Relaxed surfaces of Y2O3 (R-3)

Miller indices refer to the conventional cell with roughly a = 9.6 Å, c = 11.2 Å. A slab's termination, or an adsorbate's site, needn't be the most stable one. Unless it was free, the lattice is the bulk crystal's, which may come from another functional.

A (21-34) slab (60 O and 40 Y atoms), relaxed in r2SCAN:
100
Lattice="6.6945 0 0 0.3473 21.3313 0 0 0 24.8533" pbc="T T F"
O 4.522 16.864 7.715
Y 4.822 9.459 7.883
O 6.506 11.017 7.959
O 6.045 19.347 7.955
O 1.196 5.735 8.115
O 2.861 8.739 8.205
Y 0.642 13.007 8.157
Y 6.613 17.318 8.204
Y 3.202 6.461 8.338
O 2.749 13.358 8.298
Y 3.884 19.051 8.288
O 6.403 2.208 8.382
O 4.035 21.198 8.352
O 3.573 4.322 8.467
O 5.304 7.519 8.485
O 0.622 15.192 8.546
Y 2.96 15.637 8.538
Y 5.917 0.126 8.723
Y 1.375 3.626 8.775
O 2.058 17.723 8.774
Y 4.771 3.168 9.768
Y 0.16 6.69 9.789
O 4.401 10.479 9.783
O 6.01 13.028 9.916
Y 3.718 12.608 10.142
O 6.621 4.436 10.212
O 1.183 20.767 10.159
O 2.522 2.432 10.326
Y 6.529 10.817 10.268
O 3.925 14.994 10.331
Y 2.932 0.275 10.369
O 2.509 6.854 10.367
Y 2.698 9.129 10.434
O 6.377 17.327 10.392
O 3.751 19.283 10.493
O 5.083 0.95 10.641
O 0.478 8.802 10.744
O 1.903 11.447 10.715
Y 6.208 15.098 10.711
Y 1.544 18.64 10.879
O 4.239 4.102 11.85
O 5.725 6.614 11.908
Y 4.913 18.161 11.993
Y 6.655 0.435 12.117
O 1.053 14.461 12.167
Y 3.474 6.216 12.256
O 3.737 8.614 12.323
Y 6.347 4.535 12.427
O 3.638 12.985 12.445
Y 3.174 15.2 12.427
O 2.709 17.415 12.408
O 6.761 19.404 12.391
O 2.263 0.455 12.531
O 6.281 10.996 12.463
Y 2.526 2.853 12.598
Y 6.04 8.634 12.736
O 5.294 15.939 12.687
O 0.275 2.455 12.946
Y 1.434 12.24 12.86
O 1.761 4.968 13.003
Y 4.803 11.761 13.974
O 5.522 0.267 14.109
Y 6.834 15.303 14.142
O 4.445 18.953 14.138
O 0.917 8.119 14.212
O 2.596 11.117 14.36
Y 3.65 21.271 14.42
O 3.491 2.215 14.486
O 3.478 6.637 14.527
Y 3.068 8.795 14.484
O 6.665 13.073 14.461
O 2.422 15.407 14.522
O 6.074 4.633 14.641
Y 6.513 19.583 14.585
O 5.164 9.634 14.694
Y 2.629 17.792 14.711
O 0.337 17.372 14.937
Y 5.84 2.379 15.064
Y 1.229 5.901 15.085
O 1.947 19.922 15.07
Y 4.625 5.444 16.078
Y 6.777 8.943 16.13
O 4.289 12.677 16.079
Y 3.388 14.764 16.315
O 5.725 15.209 16.307
O 0.696 1.55 16.368
O 2.427 4.747 16.386
Y 2.798 2.608 16.515
O 6.291 6.861 16.471
O 2.312 9.203 16.501
O 3.139 0.33 16.648
Y 2.463 11.35 16.565
Y 6.429 13.083 16.649
O 3.599 17.042 16.556
O 4.804 3.334 16.738
Y 5.705 17.394 16.696
O 0.302 11.054 16.899
O 6.536 19.384 16.895
Y 1.525 20.941 16.97
O 1.825 13.537 17.138

A (21-31) slab (48 O and 32 Y atoms), relaxed in r2SCAN with the first 31 atoms held:
80
Lattice="6.6945 0 0 -0.521 14.8041 0 0 0 27.2488" pbc="T T F"
Y 3.458 5.351 11.535
Y 1.25 8.174 11.548
Y 3.174 1.311 11.695
Y 4.577 9.253 11.842
Y 2.368 12.075 11.855
Y 5.68 14.432 12.072
O 0.112 12.427 12.195
O 3.357 14.027 12.218
O 1.057 1.159 12.486
O 2.388 9.81 12.522
O 1.766 6.251 12.716
O 6.072 7.916 12.864
Y 6.347 5.728 13.207
O -0.072 3.54 13.55
O 4.234 5.206 13.698
O 3.612 1.647 13.892
O 4.943 10.298 13.928
O 2.122 12.234 14.196
O 5.367 13.833 14.219
Y -0.201 11.829 14.342
Y 1.423 2.204 14.572
Y 3.111 14.185 14.559
Y 2.826 10.145 14.719
Y 4.75 3.283 14.866
Y 2.542 6.105 14.879
Y 5.853 8.462 15.096
O 0.286 6.457 15.219
O 3.531 8.057 15.243
O 2.561 3.84 15.547
O 0.709 9.993 15.511
O 1.94 0.281 15.74
O 4.27 2.271 7.812
O 3.22 13.48 7.927
O 5.216 7.393 8.04
O 2.213 9.374 8.121
O 5.484 10.813 8.195
Y -0.02 8.945 8.413
Y 3.34 11.259 8.498
Y 1.269 14.009 8.648
Y 3.136 7.39 8.719
Y 4.782 0.527 8.793
Y 2.725 3.278 8.883
O 0.557 3.68 9.076
Y 6.041 5.509 9.078
O 3.681 5.237 9.176
O 0.96 7.079 9.449
O 2.654 0.88 9.562
O 5.97 13.942 9.62
O 1.577 12.159 9.69
Y 6.128 11.714 10.139
O -0.234 9.521 10.536
O 4.04 11.178 10.636
O 3.455 7.637 10.838
O 5.286 1.451 10.872
O 2.505 3.385 11.137
O 5.712 4.989 11.158
Y 0.157 2.988 11.283
O 6.235 1.921 15.816
Y 6.016 14.539 16.288
O 6.256 12.359 16.535
O 3.9 14.053 16.669
O 3.256 10.481 16.844
O 5.064 4.306 16.911
O 2.376 6.222 17.199
O 5.463 8.078 17.299
Y -0.035 5.812 17.521
Y 3.248 8.219 17.463
Y 2.938 4.049 17.702
Y 1.055 11.119 17.679
Y 4.351 12.022 17.822
Y 2.715 0.124 17.89
Y 6.048 2.433 17.988
O 0.537 0.582 18.195
O 3.816 2.036 18.242
O 0.87 3.905 18.24
O 2.326 12.741 18.472
O 1.602 9.1 18.615
O 5.823 10.765 18.858
Y 6.364 8.624 19.259
O 6.208 6.566 19.432

A (0001) slab (72 O and 48 Y atoms), relaxed in r2SCAN:
120
Lattice="9.5895 0 0 0 16.6095 0 0 0 26.5905" pbc="T T F"
Y 0.005 0.013 7.591
O 8.318 3.903 8.603
O 1.997 5.215 8.607
O 8.835 7.418 8.634
O 3.546 12.278 8.57
O 6.812 13.588 8.571
O 4.031 15.739 8.568
O 7.903 0.222 8.725
O 0.65 15.061 8.743
O 1.036 1.338 8.757
O 5.495 6.626 9.122
O 2.966 8.532 9.143
O 5.878 9.768 9.094
Y 5.614 0.459 9.211
Y 1.612 12.908 9.223
Y 2.397 3.253 9.254
Y 6.356 4.69 9.297
Y 0.823 8.744 9.348
Y 7.142 11.469 9.268
Y 4.801 13.814 9.426
Y 9.574 5.561 9.462
Y 3.902 10.374 9.845
Y 3.415 6.51 9.867
Y 7.034 8.037 9.851
Y 8.122 14.686 9.942
O 3.715 1.447 9.988
Y 8.654 2.239 9.959
O 6.448 2.39 10.014
O 4.209 4.276 9.998
O 8.509 9.842 10.013
O 1.633 10.86 9.985
O 9.044 12.716 9.992
Y 2.385 16.297 9.953
O 2.743 14.133 10.625
O 6.045 15.522 10.629
O 0.795 3.579 10.652
O 7.638 5.669 10.725
O 1.144 7.078 10.728
O 5.624 12.115 10.7
Y 4.797 2.75 11.475
Y 9.585 11.103 11.453
O 1.945 16.437 12.147
O 8.754 1.77 12.172
O 3.643 6.705 12.175
O 6.753 8.088 12.166
O 4.011 10.111 12.15
O 8.448 15.024 12.151
Y 0.893 3.304 12.841
O 0.643 9.499 12.821
Y 5.656 11.6 12.834
Y 2.415 14.174 12.83
Y 6.292 15.733 12.833
O 5.431 1.192 12.929
O 3.11 2.961 12.872
O 5.845 4.084 12.881
Y 7.22 5.918 12.851
Y 1.5 7.398 12.855
O 7.908 11.349 12.883
O 1.035 12.438 12.885
Y 0 0 13.295
Y 4.795 8.305 13.295
O 8.555 4.172 13.705
O 1.682 5.261 13.707
Y 8.09 9.211 13.735
Y 2.369 10.692 13.74
O 3.744 12.526 13.71
Y 8.696 13.306 13.749
O 6.479 13.648 13.718
O 4.159 15.417 13.662
Y 3.297 0.877 13.758
Y 7.175 2.436 13.761
Y 3.933 5.01 13.756
O 8.946 7.111 13.769
O 7.644 0.173 14.444
O 1.142 1.585 14.439
O 5.579 6.499 14.44
O 2.837 8.522 14.425
O 5.947 9.905 14.415
O 0.836 14.839 14.419
Y 0.005 5.507 15.137
Y 4.792 13.86 15.115
O 3.966 4.494 15.891
O 8.446 9.532 15.862
O 1.952 10.941 15.865
O 8.794 13.03 15.939
O 3.544 1.087 15.962
O 6.847 2.477 15.966
Y 7.205 0.312 16.638
Y 1.467 1.924 16.649
O 0.545 3.893 16.598
O 7.956 5.75 16.606
O 1.08 6.768 16.577
O 5.38 12.333 16.593
O 3.142 14.22 16.576
Y 0.936 14.371 16.632
O 5.874 15.162 16.603
Y 5.687 6.235 16.746
Y 2.556 8.572 16.74
Y 6.174 10.099 16.724
Y 0.016 11.049 17.128
Y 4.789 2.795 17.165
Y 8.766 7.865 17.243
Y 2.448 5.14 17.322
Y 3.233 11.92 17.294
Y 7.192 13.357 17.337
Y 7.978 3.702 17.368
O 6.624 8.078 17.447
Y 3.976 16.15 17.379
O 3.712 6.841 17.497
O 4.095 9.983 17.468
O 8.94 1.549 17.848
O 8.553 15.272 17.833
O 1.687 16.387 17.866
O 5.559 0.871 18.023
O 2.778 3.021 18.02
O 6.043 4.331 18.021
O 0.755 9.192 17.956
O 7.592 11.394 17.984
O 1.271 12.706 17.988
Y 9.585 16.597 19

A (11-23) slab (48 O and 32 Y atoms), relaxed in r2SCAN with the first 30 atoms held:
80
Lattice="6.6945 0 0 0.1737 15.123 0 0 0 26.9113" pbc="T T F"
O 6.246 3.497 11.452
O 5.888 14.241 11.469
O 3.705 1.121 11.631
Y 1.423 4.817 11.689
O 4.407 11.741 11.716
Y 3.632 13.906 11.827
Y 6.027 1.274 12.033
Y 6.521 12.24 12.231
Y 0.147 8.084 12.428
Y 2.715 10.575 12.634
O 1.94 12.74 12.745
Y 4.75 4.541 12.772
O 2.469 8.237 12.83
O 6.622 5.86 13.009
O 0.459 10.24 12.992
O 2.561 3.869 13.34
O 0.883 0.884 13.571
Y 3 1.678 13.711
O 5.117 2.472 13.851
O 3.612 14.61 14.081
O 5.714 8.239 14.43
O 6.246 12.619 14.413
O 3.705 10.242 14.592
Y 1.423 13.938 14.649
O 4.234 5.739 14.677
Y 3.458 7.904 14.787
Y 6.027 10.395 14.994
Y 6.347 6.238 15.191
Y 6.668 2.082 15.389
Y 2.542 4.573 15.595
O 1.228 12.998 7.808
Y 3.317 13.482 8.025
O 3.647 11.457 8.336
O 6.531 9.431 8.54
O 4.867 14.868 8.557
O 5.932 5.18 8.755
O 3.898 7.074 8.798
Y 1.432 10.901 8.771
O 4.41 2.786 8.873
Y 3.744 4.88 9.051
Y 6.093 7.351 9.133
Y 6.511 3.154 9.256
Y 6.805 14.176 9.351
Y 2.939 1.407 9.674
O 1.945 3.666 9.743
Y 4.898 10.505 9.79
O 2.543 14.252 9.939
O 0.527 1.167 9.985
O 6.688 11.882 10.05
O 2.642 9.895 10.434
O 1.017 6.895 10.666
Y 3.096 7.731 10.702
O 5.249 8.464 10.944
O 3.59 5.492 11.208
Y 4.788 13.641 15.736
O 2.246 2.203 15.767
O 1.748 6.68 15.807
O 0.18 4.206 16.009
O 6.635 15.018 16.039
O 2.589 13.052 16.294
O 0.905 10.008 16.531
Y 3.025 10.807 16.637
O 5.148 11.604 16.81
O 3.484 8.657 16.935
O 3.565 4.04 17.471
Y 3.244 1.753 17.605
O 5.59 2.18 17.596
O 5.985 6.501 17.579
O 4.319 14.797 17.737
Y 5.611 4.33 17.78
Y 1.307 7.923 17.787
Y 6.295 0.146 18.199
Y 6.805 11.14 18.301
Y 2.521 13.556 18.451
O 1.69 0.681 18.623
Y 4.581 7.903 18.579
O 2.34 11.406 18.631
O 0.357 13.311 18.792
O 6.357 9.116 18.954
O 2.679 7.266 19.201

A (12-32) slab (48 O and 32 Y atoms), relaxed in r2SCAN:
80
Lattice="9.3439 0 0 -0.2488 11.6925 0 0 0 25.8969" pbc="T T F"
Y 0.68 6.506 7.942
O 0.242 4.5 8.145
O 5.64 7.486 8.114
Y 7.575 0.355 8.295
O 8.6 10.221 8.263
O 5.77 1.494 8.399
O 2.379 0.91 8.554
Y 4.022 11.597 8.847
Y 4.517 5.883 8.904
O 2.435 6.822 8.883
Y 1.497 2.847 8.954
Y 7.086 8.672 8.986
O 6.147 4.502 9.213
O 2.761 9.9 9.306
O 6.042 10.606 9.3
O 9.064 1.3 9.431
O 8.634 6.967 9.417
O 3.322 3.902 9.523
Y 0.906 11.01 9.622
Y 8.053 4.732 10.043
Y 5.228 2.775 10.237
Y 2.729 8.233 10.707
O 4.627 0.559 10.889
O 0.704 3.656 10.872
O 4.181 6.354 11.027
O 6.909 8.637 11.201
O 0.785 9.395 11.203
O 7.167 3.09 11.422
Y 8.991 1.792 11.638
Y 2.523 4.773 11.564
Y 8.88 7.644 11.633
Y 5.848 10.62 11.572
O 1.443 0.461 11.732
O 7.548 5.876 11.948
O 1.487 6.702 12.024
O 4.261 9.032 12.112
O 3.955 3.058 12.17
O 7.711 11.591 12.324
Y 5.669 7.161 12.427
Y 3.372 0.88 12.729
Y 0.305 10.498 13.168
Y 7.352 4.218 13.47
O 5.061 11.48 13.573
O 9.066 8.32 13.727
O 8.759 2.346 13.785
O 2.189 4.676 13.873
O 5.472 5.503 13.949
O 2.233 10.917 14.165
Y 7.173 0.758 14.325
Y 4.141 3.735 14.264
Y 1.154 6.605 14.333
Y 4.03 9.586 14.259
O 5.853 8.289 14.474
O 2.892 1.983 14.694
O 6.111 2.741 14.696
O 8.839 5.024 14.87
O 2.973 7.722 15.025
O 8.393 10.82 15.008
Y 0.948 3.145 15.19
Y 7.793 8.603 15.66
Y 4.968 6.647 15.854
Y 2.771 0.368 16.275
O 0.355 7.476 16.374
O 4.387 4.412 16.48
O 3.956 10.078 16.466
O 6.978 0.772 16.597
O 0.916 1.478 16.591
O 6.874 6.876 16.684
Y 5.934 2.706 16.911
Y 2.179 8.531 16.943
O 1.242 4.557 17.014
Y 8.504 5.495 16.993
Y 8.75 11.474 17.05
O 1.297 10.468 17.343
O 7.251 9.884 17.498
O 4.42 1.157 17.634
Y 5.445 11.023 17.602
O 7.38 3.892 17.783
O 3.435 6.879 17.752
Y 2.997 4.873 17.954
